Relaxed structures from a DFT study of a neutral Bi atom on Si's site in H-covered Si(001)-2×1

They can include metastable forms, forms that only their symmetry keeps from distorting, and reference structures, such as a clean host or a free molecule. Many lattices were held, and may come from another functional. Learned potentials proposed many of the starting structures, and made any amorphous part.

A slab (1 Bi, 48 H and 223 Si atoms, net moment 1 μB), relaxed in r2SCAN+rVV10 with the first 64 atoms held:
272
Lattice="15.3748 0 0 0 15.3748 0 0 0 32.5" pbc="T T F"
H 1.133 1.922 6
H 2.711 1.922 6
H 4.977 1.922 6
H 6.554 1.922 6
H 8.82 1.922 6
H 10.398 1.922 6
H 12.664 1.922 6
H 14.242 1.922 6
H 1.133 5.766 6
H 2.711 5.766 6
H 4.977 5.766 6
H 6.554 5.766 6
H 8.82 5.766 6
H 10.398 5.766 6
H 12.664 5.766 6
H 14.242 5.766 6
H 1.133 9.609 6
H 2.711 9.609 6
H 4.977 9.609 6
H 6.554 9.609 6
H 8.82 9.609 6
H 10.398 9.609 6
H 12.664 9.609 6
H 14.242 9.609 6
H 1.133 13.453 6
H 2.711 13.453 6
H 4.977 13.453 6
H 6.554 13.453 6
H 8.82 13.453 6
H 10.398 13.453 6
H 12.664 13.453 6
H 14.242 13.453 6
Si 0 1.922 6.968
Si 3.844 1.922 6.968
Si 7.687 1.922 6.968
Si 11.531 1.922 6.968
Si 0 5.766 6.968
Si 3.844 5.766 6.968
Si 7.687 5.766 6.968
Si 11.531 5.766 6.968
Si 0 9.609 6.968
Si 3.844 9.609 6.968
Si 7.687 9.609 6.968
Si 11.531 9.609 6.968
Si 0 13.453 6.968
Si 3.844 13.453 6.968
Si 7.687 13.453 6.968
Si 11.531 13.453 6.968
Si 0 0 8.327
Si 3.844 0 8.327
Si 7.687 0 8.327
Si 11.531 0 8.327
Si 0 3.844 8.327
Si 3.844 3.844 8.327
Si 7.687 3.844 8.327
Si 11.531 3.844 8.327
Si 0 7.687 8.327
Si 3.844 7.687 8.327
Si 7.687 7.687 8.327
Si 11.531 7.687 8.327
Si 0 11.531 8.327
Si 3.844 11.531 8.327
Si 7.687 11.531 8.327
Si 11.531 11.531 8.327
Si 1.922 0 9.68
Si 5.766 0 9.686
Si 9.61 0 9.679
Si 13.453 0 9.686
Si 1.922 3.843 9.68
Si 5.766 3.844 9.685
Si 9.61 3.844 9.679
Si 13.453 3.844 9.685
Si 1.922 7.687 9.679
Si 5.766 7.687 9.686
Si 9.61 7.687 9.679
Si 13.453 7.687 9.685
Si 1.922 11.531 9.68
Si 5.766 11.531 9.685
Si 9.61 11.531 9.679
Si 13.453 11.531 9.685
Si 1.923 1.921 11.035
Si 5.767 1.922 11.044
Si 9.611 1.922 11.033
Si 13.453 1.922 11.044
Si 1.923 5.765 11.033
Si 5.767 5.765 11.045
Si 9.611 5.765 11.033
Si 13.453 5.765 11.044
Si 1.923 9.609 11.033
Si 5.767 9.609 11.045
Si 9.611 9.609 11.033
Si 13.453 9.609 11.044
Si 1.923 13.453 11.035
Si 5.768 13.452 11.044
Si 9.611 13.452 11.033
Si 13.453 13.452 11.044
Si 0.006 1.922 12.396
Si 3.84 1.922 12.396
Si 7.696 1.922 12.396
Si 11.525 1.923 12.397
Si 0.007 5.765 12.395
Si 3.839 5.765 12.396
Si 7.696 5.765 12.396
Si 11.525 5.766 12.396
Si 0.007 9.608 12.395
Si 3.839 9.609 12.396
Si 7.696 9.609 12.396
Si 11.525 9.61 12.396
Si 0.006 13.452 12.396
Si 3.84 13.452 12.396
Si 7.696 13.452 12.396
Si 11.525 13.453 12.396
Si 0.009 -0.001 13.753
Si 3.84 0 13.753
Si 7.701 -0.001 13.753
Si 11.522 0 13.753
Si 0.012 3.844 13.753
Si 3.836 3.844 13.754
Si 7.701 3.844 13.754
Si 11.522 3.845 13.755
Si 0.011 7.686 13.753
Si 3.837 7.687 13.754
Si 7.701 7.687 13.754
Si 11.523 7.688 13.754
Si 0.012 11.529 13.753
Si 3.836 11.53 13.754
Si 7.701 11.53 13.754
Si 11.522 11.531 13.754
Si 1.925 -0.001 15.124
Si 5.773 -0.001 15.092
Si 9.611 0 15.133
Si 13.452 -0.001 15.092
Si 1.924 3.844 15.131
Si 5.769 3.844 15.09
Si 9.612 3.845 15.135
Si 13.455 3.844 15.09
Si 1.924 7.686 15.131
Si 5.77 7.687 15.09
Si 9.612 7.687 15.135
Si 13.455 7.687 15.09
Si 1.924 11.529 15.131
Si 5.769 11.529 15.089
Si 9.612 11.53 15.135
Si 13.455 11.529 15.09
Si 5.773 1.923 16.44
Si 13.453 1.923 16.44
Si 5.771 5.765 16.439
Si 13.456 5.765 16.44
Si 5.771 9.608 16.439
Si 13.456 9.608 16.439
Si 5.773 13.449 16.44
Si 13.453 13.45 16.44
Si 1.925 1.918 16.491
Si 9.612 1.921 16.5
Si 1.927 5.765 16.499
Si 9.613 5.766 16.503
Si 1.927 9.607 16.498
Si 9.613 9.608 16.503
Si 1.925 13.456 16.491
Si 9.612 13.453 16.5
Si 3.877 1.918 17.817
Si 7.662 1.927 17.833
Si 11.563 1.925 17.83
Si 15.348 1.917 17.819
Si 3.881 5.766 17.825
Si 7.659 5.766 17.831
Si 11.567 5.766 17.83
Si 15.346 5.765 17.825
Si 3.881 9.608 17.825
Si 7.659 9.608 17.831
Si 11.567 9.608 17.83
Si 15.346 9.608 17.825
Si 7.662 13.447 17.832
Si 11.563 13.448 17.83
Si 3.877 13.455 17.817
Si 15.348 13.457 17.818
Si 3.892 0 19.178
Si 7.643 0 19.183
Si 11.584 0 19.181
Si 15.331 -0.001 19.182
Si 3.889 3.837 19.173
Si 7.65 3.85 19.196
Si 11.572 3.847 19.193
Si 15.338 3.837 19.173
Si 3.895 7.687 19.186
Si 7.64 7.687 19.192
Si 11.582 7.687 19.189
Si 15.331 7.687 19.185
Si 3.889 11.537 19.173
Si 7.65 11.524 19.196
Si 11.572 11.526 19.192
Si 15.337 11.537 19.172
Si 1.925 0 20.439
Si 9.615 -0.001 20.436
Si 1.926 3.842 20.439
Si 1.926 7.687 20.444
Si 9.613 7.687 20.45
Si 1.926 11.532 20.438
Si 9.612 3.868 20.478
Si 9.612 11.504 20.477
Si 5.764 0 20.633
Si 13.456 -0.001 20.637
Si 5.758 3.835 20.625
Si 13.464 3.828 20.619
Si 5.766 7.687 20.646
Si 13.457 7.687 20.641
Si 5.758 11.538 20.624
Si 13.464 11.545 20.618
Si 1.925 1.921 21.759
Si 9.614 1.919 21.76
Si 1.928 5.763 21.761
Si 9.612 5.804 21.813
Si 1.928 9.611 21.761
Si 9.612 9.57 21.814
Si 1.925 13.453 21.758
Si 9.614 13.453 21.76
Si 5.764 1.919 22.029
Si 13.457 1.92 22.032
Si 5.752 5.746 22.02
Si 13.474 5.742 22.009
Si 5.752 9.627 22.02
Si 13.473 9.632 22.009
Si 5.764 13.454 22.028
Si 13.457 13.453 22.031
Si 0.116 1.922 23.26
Si 3.732 1.921 23.261
Si 7.801 1.903 23.253
Si 11.422 1.918 23.261
Si 7.765 5.724 23.258
Si 11.459 5.741 23.269
Si 0.115 5.76 23.256
Si 3.732 5.765 23.269
Si 0.115 9.615 23.256
Si 3.732 9.609 23.269
Si 7.765 9.648 23.258
Si 11.459 9.633 23.269
Si 0.116 13.453 23.259
Si 3.732 13.452 23.261
Si 7.801 13.469 23.252
Si 11.422 13.455 23.261
Si 0.721 0 24.478
Si 3.125 -0.001 24.479
Si 10.814 -0.001 24.482
Si 0.72 3.842 24.48
Si 3.125 3.841 24.482
Si 8.4 3.815 24.466
Si 10.808 3.831 24.488
Si 0.708 7.687 24.468
Si 3.115 7.687 24.484
Si 11.304 7.687 24.523
Si 0.72 11.533 24.479
Si 3.125 11.533 24.482
Si 10.808 11.543 24.489
Si 8.4 11.557 24.466
Si 8.409 15.373 24.48
Bi 7.889 7.686 25.083
H 6.053 7.687 25.169
H 12.063 7.686 25.809
H 0.183 -0.001 25.87
H 3.661 -0.001 25.872
H 11.351 -0.001 25.874
H 0.179 3.843 25.871
H 3.66 3.837 25.875
H 7.863 3.822 25.86
H 11.338 3.825 25.884
H 0.167 7.687 25.859
H 3.606 7.687 25.892
H 0.179 11.532 25.871
H 3.661 11.537 25.876
H 11.337 11.549 25.885
H 7.862 11.552 25.86
H 7.867 15.373 25.87

A slab (1 Bi, 48 H and 223 Si atoms, net moment 1 μB), relaxed in r2SCAN+rVV10 with the first 64 atoms held:
272
Lattice="15.3748 0 0 0 15.3748 0 0 0 32.5" pbc="T T F"
H 1.133 1.922 6
H 2.711 1.922 6
H 4.977 1.922 6
H 6.554 1.922 6
H 8.82 1.922 6
H 10.398 1.922 6
H 12.664 1.922 6
H 14.242 1.922 6
H 1.133 5.766 6
H 2.711 5.766 6
H 4.977 5.766 6
H 6.554 5.766 6
H 8.82 5.766 6
H 10.398 5.766 6
H 12.664 5.766 6
H 14.242 5.766 6
H 1.133 9.609 6
H 2.711 9.609 6
H 4.977 9.609 6
H 6.554 9.609 6
H 8.82 9.609 6
H 10.398 9.609 6
H 12.664 9.609 6
H 14.242 9.609 6
H 1.133 13.453 6
H 2.711 13.453 6
H 4.977 13.453 6
H 6.554 13.453 6
H 8.82 13.453 6
H 10.398 13.453 6
H 12.664 13.453 6
H 14.242 13.453 6
Si 0 1.922 6.968
Si 3.844 1.922 6.968
Si 7.687 1.922 6.968
Si 11.531 1.922 6.968
Si 0 5.766 6.968
Si 3.844 5.766 6.968
Si 7.687 5.766 6.968
Si 11.531 5.766 6.968
Si 0 9.609 6.968
Si 3.844 9.609 6.968
Si 7.687 9.609 6.968
Si 11.531 9.609 6.968
Si 0 13.453 6.968
Si 3.844 13.453 6.968
Si 7.687 13.453 6.968
Si 11.531 13.453 6.968
Si 0 0 8.327
Si 3.844 0 8.327
Si 7.687 0 8.327
Si 11.531 0 8.327
Si 0 3.844 8.327
Si 3.844 3.844 8.327
Si 7.687 3.844 8.327
Si 11.531 3.844 8.327
Si 0 7.687 8.327
Si 3.844 7.687 8.327
Si 7.687 7.687 8.327
Si 11.531 7.687 8.327
Si 0 11.531 8.327
Si 3.844 11.531 8.327
Si 7.687 11.531 8.327
Si 11.531 11.531 8.327
Si 1.922 -0.001 9.681
Si 5.766 0 9.686
Si 9.609 0 9.679
Si 13.452 0.001 9.685
Si 1.922 3.843 9.68
Si 5.766 3.843 9.686
Si 9.609 3.843 9.679
Si 13.453 3.844 9.686
Si 1.922 7.687 9.68
Si 5.766 7.687 9.686
Si 9.609 7.687 9.68
Si 13.453 7.687 9.686
Si 1.922 11.531 9.681
Si 5.766 11.531 9.686
Si 9.609 11.531 9.679
Si 13.452 11.53 9.685
Si 1.923 1.921 11.035
Si 5.767 1.922 11.045
Si 9.609 1.922 11.034
Si 13.452 1.922 11.045
Si 1.922 5.765 11.034
Si 5.766 5.765 11.045
Si 9.609 5.765 11.034
Si 13.452 5.765 11.045
Si 1.923 9.609 11.035
Si 5.767 9.608 11.045
Si 9.609 9.609 11.034
Si 13.452 9.609 11.045
Si 1.922 13.452 11.037
Si 5.766 13.452 11.045
Si 9.608 13.453 11.033
Si 13.448 13.453 11.042
Si 0.006 1.921 12.397
Si 3.84 1.921 12.397
Si 7.695 1.922 12.398
Si 11.523 1.922 12.397
Si 0.005 5.765 12.396
Si 3.838 5.765 12.397
Si 7.694 5.765 12.397
Si 11.523 5.765 12.397
Si 0.006 9.609 12.397
Si 3.839 9.609 12.397
Si 7.695 9.609 12.398
Si 11.523 9.609 12.397
Si 0 13.452 12.393
Si 3.84 13.452 12.398
Si 7.694 13.452 12.397
Si 11.521 13.453 12.396
Si 3.838 0 13.755
Si 7.699 0 13.755
Si 11.518 -0.001 13.754
Si 0.008 3.844 13.755
Si 3.835 3.843 13.754
Si 7.698 3.844 13.756
Si 11.519 3.844 13.755
Si 0.008 7.686 13.754
Si 3.834 7.687 13.754
Si 7.698 7.686 13.756
Si 11.518 7.687 13.755
Si 0.006 11.533 13.752
Si 3.838 11.53 13.755
Si 7.699 11.53 13.756
Si 11.518 11.531 13.755
Si 0.006 15.372 13.752
Si 5.77 0 15.095
Si 9.609 0 15.138
Si 13.448 0.001 15.091
Si 1.921 3.843 15.131
Si 5.766 3.843 15.093
Si 9.608 3.844 15.138
Si 13.45 3.844 15.092
Si 1.921 7.686 15.131
Si 5.766 7.687 15.093
Si 9.608 7.687 15.138
Si 13.449 7.686 15.091
Si 1.921 11.535 15.124
Si 5.77 11.53 15.095
Si 9.608 11.531 15.138
Si 13.448 11.529 15.091
Si 1.921 15.369 15.125
Si 5.767 1.923 16.444
Si 13.442 1.924 16.443
Si 5.764 5.765 16.442
Si 13.446 5.765 16.443
Si 5.767 9.607 16.444
Si 13.442 9.606 16.442
Si 5.775 13.452 16.445
Si 13.458 13.452 16.436
Si 1.913 1.914 16.486
Si 9.607 1.922 16.506
Si 1.921 5.765 16.499
Si 9.607 5.765 16.506
Si 1.912 9.616 16.485
Si 9.607 9.608 16.506
Si 1.938 13.452 16.497
Si 9.611 13.453 16.505
Si 3.862 1.909 17.81
Si 7.657 1.925 17.839
Si 11.555 1.93 17.841
Si 15.338 1.919 17.818
Si 3.874 5.765 17.829
Si 7.652 5.765 17.834
Si 11.558 5.765 17.839
Si 15.34 5.765 17.825
Si 3.862 9.622 17.809
Si 7.657 9.605 17.839
Si 11.555 9.6 17.841
Si 15.338 9.611 17.819
Si 3.891 13.452 17.837
Si 7.661 13.453 17.84
Si 11.57 13.452 17.824
Si 15.357 13.452 17.813
Si 3.906 0.004 19.192
Si 7.652 0.004 19.198
Si 3.866 3.824 19.164
Si 7.642 3.849 19.199
Si 15.314 3.839 19.176
Si 11.557 3.853 19.211
Si 3.866 7.707 19.163
Si 7.642 7.681 19.198
Si 11.557 7.677 19.21
Si 15.314 7.691 19.177
Si 3.907 11.526 19.192
Si 7.651 11.527 19.197
Si 11.589 11.532 19.182
Si 15.346 11.535 19.172
Si 11.589 15.373 19.183
Si 15.346 15.369 19.171
Si 1.904 3.836 20.435
Si 1.905 7.695 20.435
Si 1.935 11.532 20.443
Si 9.627 11.528 20.45
Si 1.934 15.373 20.443
Si 9.627 0.001 20.45
Si 9.591 3.861 20.5
Si 9.591 7.668 20.5
Si 5.737 3.809 20.603
Si 13.448 3.844 20.64
Si 5.737 7.724 20.602
Si 13.447 7.685 20.641
Si 13.476 11.54 20.618
Si 13.476 15.364 20.618
Si 5.781 0.009 20.658
Si 5.781 11.524 20.657
Si 1.841 5.765 21.739
Si 1.935 1.919 21.763
Si 9.643 1.918 21.782
Si 1.935 9.611 21.763
Si 9.642 9.612 21.782
Si 1.936 13.452 21.765
Si 9.628 13.452 21.766
Si 5.534 5.768 21.858
Si 9.602 5.764 21.87
Si 13.486 1.903 22.007
Si 13.428 5.764 22.04
Si 13.486 9.626 22.008
Si 5.778 13.453 22.044
Si 13.474 13.452 22.021
Si 5.79 1.934 22.068
Si 5.789 9.599 22.067
Si 3.633 5.765 23.219
Si 0.125 1.914 23.258
Si 3.739 1.924 23.273
Si 7.852 1.875 23.294
Si 11.48 1.895 23.252
Si 0.07 5.765 23.27
Si 11.434 5.764 23.332
Si 0.125 9.616 23.258
Si 3.739 9.607 23.273
Si 11.478 9.635 23.251
Si 7.851 9.653 23.293
Si 0.125 13.452 23.261
Si 3.742 13.453 23.271
Si 7.819 13.452 23.262
Si 11.448 13.451 23.254
Bi 7.587 5.763 23.692
Si 3.13 0 24.488
Si 0.699 3.841 24.479
Si 3.104 3.848 24.47
Si 10.979 3.779 24.541
Si 0.7 7.689 24.479
Si 3.104 7.682 24.47
Si 10.978 7.749 24.54
Si 0.725 11.533 24.484
Si 3.13 11.531 24.489
Si 10.848 11.54 24.482
Si 8.445 11.565 24.488
Si 8.448 15.337 24.488
Si 0.725 15.372 24.483
Si 10.85 15.363 24.481
Si 8.641 8.011 24.749
Si 8.644 3.516 24.752
H 0.185 -0.001 25.875
H 3.665 0.001 25.882
H 0.165 3.831 25.873
H 11.621 3.765 25.888
H 3.657 3.893 25.856
H 3.657 7.635 25.856
H 0.165 7.7 25.872
H 11.618 7.764 25.888
H 0.185 11.531 25.875
H 3.664 11.531 25.882
H 11.393 11.54 25.871
H 7.908 11.554 25.881
H 7.91 15.349 25.881
H 11.395 15.364 25.871
H 8.154 3.404 26.156
H 8.153 8.124 26.153

A slab (1 Bi, 48 H and 223 Si atoms, net moment 1 μB), relaxed in r2SCAN+rVV10 with the first 64 atoms held:
272
Lattice="15.3748 0 0 0 15.3748 0 0 0 32.5" pbc="T T F"
H 1.133 1.922 6
H 2.711 1.922 6
H 4.977 1.922 6
H 6.554 1.922 6
H 8.82 1.922 6
H 10.398 1.922 6
H 12.664 1.922 6
H 14.242 1.922 6
H 1.133 5.766 6
H 2.711 5.766 6
H 4.977 5.766 6
H 6.554 5.766 6
H 8.82 5.766 6
H 10.398 5.766 6
H 12.664 5.766 6
H 14.242 5.766 6
H 1.133 9.609 6
H 2.711 9.609 6
H 4.977 9.609 6
H 6.554 9.609 6
H 8.82 9.609 6
H 10.398 9.609 6
H 12.664 9.609 6
H 14.242 9.609 6
H 1.133 13.453 6
H 2.711 13.453 6
H 4.977 13.453 6
H 6.554 13.453 6
H 8.82 13.453 6
H 10.398 13.453 6
H 12.664 13.453 6
H 14.242 13.453 6
Si 0 1.922 6.968
Si 3.844 1.922 6.968
Si 7.687 1.922 6.968
Si 11.531 1.922 6.968
Si 0 5.766 6.968
Si 3.844 5.766 6.968
Si 7.687 5.766 6.968
Si 11.531 5.766 6.968
Si 0 9.609 6.968
Si 3.844 9.609 6.968
Si 7.687 9.609 6.968
Si 11.531 9.609 6.968
Si 0 13.453 6.968
Si 3.844 13.453 6.968
Si 7.687 13.453 6.968
Si 11.531 13.453 6.968
Si 0 0 8.327
Si 3.844 0 8.327
Si 7.687 0 8.327
Si 11.531 0 8.327
Si 0 3.844 8.327
Si 3.844 3.844 8.327
Si 7.687 3.844 8.327
Si 11.531 3.844 8.327
Si 0 7.687 8.327
Si 3.844 7.687 8.327
Si 7.687 7.687 8.327
Si 11.531 7.687 8.327
Si 0 11.531 8.327
Si 3.844 11.531 8.327
Si 7.687 11.531 8.327
Si 11.531 11.531 8.327
Si 1.922 0 9.68
Si 5.765 0.001 9.685
Si 9.609 0 9.68
Si 13.453 0.002 9.683
Si 1.922 3.844 9.68
Si 5.765 3.844 9.685
Si 9.609 3.844 9.68
Si 13.453 3.844 9.685
Si 1.922 7.688 9.68
Si 5.766 7.687 9.685
Si 9.609 7.688 9.68
Si 13.453 7.688 9.685
Si 1.922 11.531 9.68
Si 5.765 11.531 9.685
Si 9.609 11.531 9.68
Si 13.453 11.53 9.683
Si 1.922 1.922 11.035
Si 5.765 1.923 11.044
Si 9.609 1.922 11.035
Si 13.453 1.922 11.044
Si 1.922 5.766 11.034
Si 5.766 5.766 11.044
Si 9.61 5.765 11.034
Si 13.453 5.766 11.043
Si 1.922 9.61 11.035
Si 5.765 9.609 11.044
Si 9.609 9.61 11.035
Si 13.452 9.609 11.044
Si 1.922 13.453 11.034
Si 5.765 13.453 11.043
Si 9.609 13.453 11.034
Si 13.453 13.453 11.036
Si 0.006 1.922 12.397
Si 3.838 1.922 12.398
Si 7.693 1.923 12.397
Si 11.525 1.922 12.397
Si 0.005 5.766 12.396
Si 3.838 5.765 12.397
Si 7.694 5.766 12.397
Si 11.526 5.766 12.396
Si 0.005 9.61 12.396
Si 3.838 9.61 12.397
Si 7.692 9.61 12.397
Si 11.525 9.61 12.397
Si 0.002 13.453 12.39
Si 3.839 13.453 12.396
Si 7.692 13.454 12.396
Si 11.529 13.453 12.39
Si 0.006 11.535 13.75
Si 11.524 15.371 13.75
Si 3.835 -0.001 13.755
Si 7.695 0 13.754
Si 0.009 3.845 13.755
Si 3.835 3.844 13.755
Si 7.697 3.845 13.755
Si 11.522 3.845 13.755
Si 0.009 7.688 13.754
Si 3.834 7.687 13.754
Si 7.697 7.687 13.755
Si 11.522 7.688 13.754
Si 3.835 11.532 13.754
Si 7.695 11.532 13.754
Si 11.525 11.535 13.75
Si 0.006 15.371 13.75
Si 5.765 -0.001 15.096
Si 13.452 0.001 15.092
Si 1.922 3.845 15.131
Si 5.766 3.844 15.093
Si 9.609 3.844 15.131
Si 13.453 3.845 15.092
Si 1.922 7.689 15.131
Si 5.765 7.688 15.093
Si 9.61 7.688 15.131
Si 13.452 7.687 15.092
Si 1.918 11.539 15.123
Si 5.765 11.532 15.095
Si 9.612 11.538 15.124
Si 13.453 11.53 15.092
Si 1.918 15.368 15.124
Si 9.612 15.369 15.123
Si 5.765 1.923 16.445
Si 13.452 1.925 16.443
Si 5.765 5.766 16.443
Si 13.452 5.766 16.443
Si 5.765 9.608 16.445
Si 13.453 9.607 16.444
Si 5.765 13.453 16.45
Si 13.452 13.453 16.44
Si 1.912 1.914 16.485
Si 9.618 1.913 16.485
Si 1.923 5.767 16.499
Si 9.608 5.766 16.5
Si 1.913 9.62 16.484
Si 9.618 9.619 16.484
Si 1.927 13.453 16.499
Si 9.603 13.454 16.499
Si 3.86 1.909 17.815
Si 7.67 1.906 17.814
Si 11.56 1.924 17.828
Si 15.344 1.924 17.827
Si 3.875 5.768 17.832
Si 7.655 5.765 17.833
Si 11.559 5.766 17.83
Si 15.346 5.766 17.829
Si 3.86 9.626 17.814
Si 7.67 9.623 17.814
Si 11.56 9.608 17.828
Si 15.345 9.608 17.828
Si 3.876 13.454 17.842
Si 7.653 13.452 17.842
Si 11.555 13.454 17.821
Si 15.348 13.452 17.821
Si 3.892 0.006 19.199
Si 7.638 0.003 19.199
Si 11.571 -0.001 19.179
Si 3.855 3.827 19.164
Si 7.674 3.824 19.163
Si 11.57 3.847 19.19
Si 15.331 3.846 19.19
Si 3.854 7.708 19.163
Si 7.673 7.706 19.165
Si 11.571 7.686 19.19
Si 15.332 7.685 19.189
Si 3.89 11.529 19.199
Si 7.636 11.525 19.199
Si 11.57 11.534 19.18
Si 15.332 11.533 19.18
Si 15.332 15.372 19.179
Si 1.919 0.002 20.452
Si 9.61 0.001 20.453
Si 5.765 3.627 20.507
Si 1.916 3.849 20.472
Si 9.61 3.847 20.472
Si 1.917 7.685 20.472
Si 9.612 7.683 20.473
Si 5.762 7.907 20.506
Si 1.919 11.53 20.453
Si 9.608 11.529 20.453
Si 13.451 3.842 20.632
Si 13.451 7.69 20.632
Si 13.451 11.542 20.616
Si 13.451 15.364 20.616
Si 5.763 11.539 20.663
Si 5.765 15.367 20.663
Si 1.913 1.921 21.781
Si 9.614 1.92 21.783
Si 1.878 5.767 21.808
Si 9.649 5.765 21.809
Si 1.913 9.612 21.782
Si 9.614 9.611 21.783
Si 1.918 13.453 21.77
Si 9.609 13.453 21.769
Si 13.451 1.904 22.001
Si 13.45 5.766 22.024
Si 13.45 9.628 22.001
Si 13.451 13.453 22.023
Si 5.764 1.888 22.087
Bi 5.762 5.767 22.124
Si 5.761 9.644 22.087
Si 5.764 13.453 22.054
Si 0.082 1.904 23.254
Si 3.706 1.928 23.302
Si 7.821 1.928 23.304
Si 11.446 1.901 23.255
Si 0.066 5.767 23.289
Si 11.46 5.765 23.291
Si 0.08 9.631 23.254
Si 3.705 9.604 23.305
Si 7.82 9.603 23.302
Si 11.445 9.627 23.255
Si 0.102 13.454 23.259
Si 3.723 13.454 23.274
Si 7.805 13.453 23.274
Si 11.424 13.452 23.26
Si 3.484 5.768 23.501
Si 8.041 5.764 23.5
Si 0.607 3.816 24.507
Si 10.92 3.813 24.509
Si 0.604 7.719 24.507
Si 10.918 7.716 24.509
Si 0.697 11.54 24.486
Si 3.101 11.542 24.498
Si 8.423 11.54 24.498
Si 10.828 11.537 24.487
Si 0.698 15.369 24.485
Si 3.103 15.366 24.497
Si 8.425 15.366 24.498
Si 10.829 15.367 24.486
Si 3 3.775 24.602
Si 8.527 3.774 24.603
Si 2.997 7.758 24.604
Si 8.524 7.756 24.602
H 0.015 3.806 25.878
H 11.512 3.804 25.879
H 0.011 7.729 25.877
H 11.509 7.726 25.88
H 0.152 11.538 25.875
H 3.629 11.544 25.894
H 7.894 11.542 25.894
H 11.371 11.535 25.877
H 0.154 15.372 25.875
H 3.631 15.365 25.893
H 7.897 15.364 25.894
H 11.373 15.369 25.876
H 3.517 3.748 26.001
H 8.011 3.748 26.003
H 3.513 7.784 26.003
H 8.008 7.782 26.001
